Relaxed point defects in TaAsO5 (P21/c)

Each is one defect in a periodic cell, named by the atoms that it adds and removes. Nearby atoms may have rearranged, and its site needn't be the most stable one. Unless it was free, the lattice is the bulk crystal's, which may come from another functional.

One O vacancy (As16O79Ta16), relaxed in r2SCAN:
111
Lattice="6.6071 -10.8035 0.0001 0 -21.607 0 19.6429 -21.607 -12.0741" pbc="T T T"
O 21.232 -26.713 -12.049
As 21.287 -44.196 -11.602
O 24.542 -46.302 -11.509
O 24.461 -40.894 -11.51
O 24.501 -35.501 -11.505
O 24.47 -30.085 -11.513
As 21.31 -39.099 -11.404
As 21.304 -33.649 -11.396
As 21.308 -28.25 -11.416
O 19.974 -44.671 -10.537
O 22.639 -44.526 -10.526
O 19.965 -28.565 -10.462
O 19.964 -39.379 -10.449
O 22.623 -39.175 -10.366
Ta 17.939 -33.854 -10.357
O 19.962 -33.907 -10.434
O 22.65 -33.776 -10.41
O 22.622 -28.359 -10.376
Ta 18.06 -23.059 -10.352
Ta 17.987 -39.261 -10.327
Ta 17.997 -28.459 -10.326
O 18.076 -43.052 -9.311
O 18.096 -37.652 -9.32
O 18.053 -32.249 -9.309
O 18.077 -26.852 -9.315
O 17.979 -40.357 -8.792
O 17.954 -34.949 -8.801
O 17.995 -29.554 -8.791
O 18.007 -24.147 -8.796
Ta 18.073 -41.97 -7.773
Ta 18.092 -36.541 -7.787
O 13.447 -36.433 -7.755
Ta 18.067 -31.168 -7.772
Ta 18.07 -25.744 -7.781
O 16.11 -36.664 -7.652
O 13.44 -31.059 -7.708
O 13.453 -25.606 -7.731
O 13.438 -20.272 -7.705
O 16.096 -31.231 -7.629
O 16.103 -25.833 -7.643
O 16.1 -20.444 -7.622
As 14.765 -36.283 -6.739
As 14.754 -30.917 -6.668
As 14.763 -25.523 -6.683
As 14.754 -20.136 -6.671
O 11.595 -32.783 -6.589
O 11.643 -27.373 -6.622
O 11.583 -21.983 -6.59
O 11.61 -16.57 -6.608
O 14.809 -40.185 -6.063
O 14.842 -34.755 -6.086
O 11.433 -30.066 -6.015
O 14.809 -29.376 -6.042
O 11.42 -24.678 -6.019
O 14.84 -23.978 -6.047
O 11.427 -19.267 -6.014
O 11.43 -13.872 -6.018
O 14.626 -37.426 -5.513
O 14.657 -32.078 -5.468
O 14.639 -26.669 -5.483
As 11.49 -33.934 -5.388
As 11.514 -28.512 -5.412
As 11.487 -23.133 -5.389
O 14.657 -21.262 -5.443
As 11.484 -17.716 -5.402
O 10.14 -28.171 -4.497
O 12.813 -33.82 -4.36
O 10.152 -33.625 -4.422
Ta 8.173 -28.196 -4.387
O 12.811 -23.014 -4.361
O 10.151 -22.829 -4.42
O 12.814 -17.582 -4.374
O 10.15 -17.395 -4.438
O 12.799 -28.387 -4.339
Ta 8.177 -22.891 -4.301
Ta 8.174 -17.466 -4.266
Ta 8.177 -12.119 -4.295
O 8.288 -29.88 -3.332
O 8.259 -24.508 -3.275
O 8.262 -19.098 -3.263
O 8.26 -13.696 -3.261
O 8.186 -27.204 -2.801
O 8.172 -21.804 -2.765
O 8.182 -16.389 -2.754
O 8.167 -11.008 -2.737
Ta 8.267 -30.931 -1.871
O 3.619 -25.706 -1.655
Ta 8.249 -25.593 -1.731
Ta 8.261 -20.198 -1.735
O 3.609 -14.9 -1.657
Ta 8.249 -14.75 -1.671
O 3.653 -9.462 -1.726
O 6.278 -25.57 -1.627
O 3.581 -20.393 -1.605
O 6.268 -20.082 -1.633
O 6.265 -14.759 -1.625
O 6.348 -9.384 -1.514
As 4.947 -25.843 -0.64
As 4.968 -20.432 -0.636
As 4.94 -15.038 -0.639
As 4.92 -9.627 -0.64
O 1.719 -13.223 -0.521
O 1.786 -7.803 -0.534
O 1.718 -2.42 -0.512
O 1.789 -18.747 -0.444
O 5.001 -27.391 -0.011
O 5.091 -21.978 -0.037
O 4.984 -16.587 -0.011
O 1.597 -15.991 -0.044
O 4.958 -11.177 -0.041
O 1.627 -10.516 -0.023
